Relaxed crystal structures

Co7PtB (F-43m), relaxed in r2SCAN:
{"group": "F-43m", "cell": {"a": 7.311}, "sites": [["Co", "24f", 0.2645, 0, 0], ["Co", "4d", 0.75, 0.75, 0.75], ["Pt", "4c", 0.25, 0.25, 0.25], ["B", "4a", 0, 0, 0]]}

Co6Pd2B (P4/mmm), relaxed in r2SCAN:
{"group": "P4/mmm", "cell": {"a": 4.102, "c": 6.354}, "sites": [["B", "1a", 0, 0, 0], ["Pd", "2f", 0, 0.5, 0], ["Co", "2g", 0, 0, 0.3004], ["Co", "2h", 0.5, 0.5, 0.2873], ["Co", "2e", 0, 0.5, 0.5]]}

Co6Ni2B (P4/mmm), relaxed in r2SCAN:
{"group": "P4/mmm", "cell": {"a": 3.839, "c": 6.508}, "sites": [["B", "1a", 0, 0, 0], ["Ni", "2f", 0, 0.5, 0], ["Co", "2g", 0, 0, 0.2871], ["Co", "2h", 0.5, 0.5, 0.2679], ["Co", "2e", 0, 0.5, 0.5]]}

Co4NiB (Cmcm), relaxed in r2SCAN:
{"group": "Cmcm", "cell": {"a": 2.823, "b": 29.353, "c": 2.897}, "sites": [["B", "4c", 0, 0.4818, 0.25], ["Ni", "4c", 0, 0.0367, 0.25], ["Co", "4c", 0, 0.4108, 0.25], ["Co", "4c", 0, 0.1323, 0.25], ["Co", "4c", 0, 0.32, 0.25], ["Co", "4c", 0, 0.2268, 0.25]]}

Co7Pd2B (Cmcm), relaxed in r2SCAN:
{"group": "Cmcm", "cell": {"a": 2.773, "b": 9.178, "c": 17.765}, "sites": [["Co", "4c", 0, 0.3289, 0.25], ["Co", "8f", 0, 0.7817, 0.1311], ["Co", "8f", 0, 0.447, 0.0616], ["Co", "8f", 0, 0.1617, 0.0344], ["Pd", "8f", 0, 0.053, 0.1748], ["B", "4c", 0, 0.6697, 0.25]]}

Co7Pt2B (Cmcm), relaxed in r2SCAN:
{"group": "Cmcm", "cell": {"a": 2.753, "b": 9.203, "c": 17.989}, "sites": [["Co", "4c", 0, 0.3312, 0.25], ["Co", "8f", 0, 0.7842, 0.1312], ["Co", "8f", 0, 0.4464, 0.0603], ["Co", "8f", 0, 0.1634, 0.0351], ["Pt", "8f", 0, 0.0541, 0.1731], ["B", "4c", 0, 0.6663, 0.25]]}

Co13Pd4B2 (Cmmm), relaxed in r2SCAN:
{"group": "Cmmm", "cell": {"a": 12.428, "b": 11.788, "c": 2.978}, "sites": [["Co", "8q", 0.1792, 0.1806, 0.5], ["Co", "8p", 0.3383, 0.1642, 0], ["Co", "4h", 0.3571, 0, 0.5], ["Co", "4j", 0, 0.3309, 0.5], ["Co", "2b", 0.5, 0, 0], ["Pd", "4g", 0.1876, 0, 0], ["Pd", "4i", 0, 0.1414, 0], ["B", "4h", 0.0679, 0, 0.5]]}

Co13Ir4B2 (Cmmm), relaxed in r2SCAN:
{"group": "Cmmm", "cell": {"a": 12.75, "b": 12.042, "c": 2.805}, "sites": [["Co", "8q", 0.1781, 0.1817, 0.5], ["Co", "8p", 0.3383, 0.162, 0], ["Co", "4h", 0.3567, 0, 0.5], ["Co", "4j", 0, 0.3259, 0.5], ["Co", "2b", 0.5, 0, 0], ["Ir", "4g", 0.1894, 0, 0], ["Ir", "4i", 0, 0.1354, 0], ["B", "4h", 0.0681, 0, 0.5]]}

Co13Ir2Pd2B2 (P2/m), relaxed in r2SCAN:
{"group": "P2/m", "cell": {"a": 9.163, "b": 2.798, "c": 8.473, "beta": 93.03}, "sites": [["Co", "2n", 0.3568, 0.5, 1.019], ["Co", "2n", 0.9825, 0.5, 0.3641], ["Co", "2m", 0.4793, 0, 0.8299], ["Co", "2m", 0.8204, 0, 0.5252], ["Co", "2n", 0.3465, 0.5, 0.635], ["Co", "2n", 0.3495, 0.5, 0.3166], ["Co", "1g", 0.5, 0, 0.5], ["Ir", "2m", 0.1909, 0, 0.8196], ["Pd", "2m", 0.142, 0, 0.1557], ["B", "2n", 0.066, 0.5, 0.9351]]}

Co6Ir2B (P42/m), relaxed in r2SCAN:
{"group": "P4_2/m", "cell": {"a": 12.128, "c": 2.774}, "sites": [["Co", "4j", 0.0451, 0.7631, 0], ["Co", "4j", 0.2521, 0.4731, 0], ["Co", "4j", 0.3246, 0.7084, 0], ["Co", "4j", 0.8381, 0.7769, 0], ["Co", "4j", 0.1028, 0.9514, 0], ["Co", "4j", 0.4463, 0.3934, 0], ["Ir", "4j", 0.3707, 0.1634, 0], ["Ir", "4j", 0.3945, 0.9266, 0], ["B", "4j", 0.0624, 0.5434, 0]]}
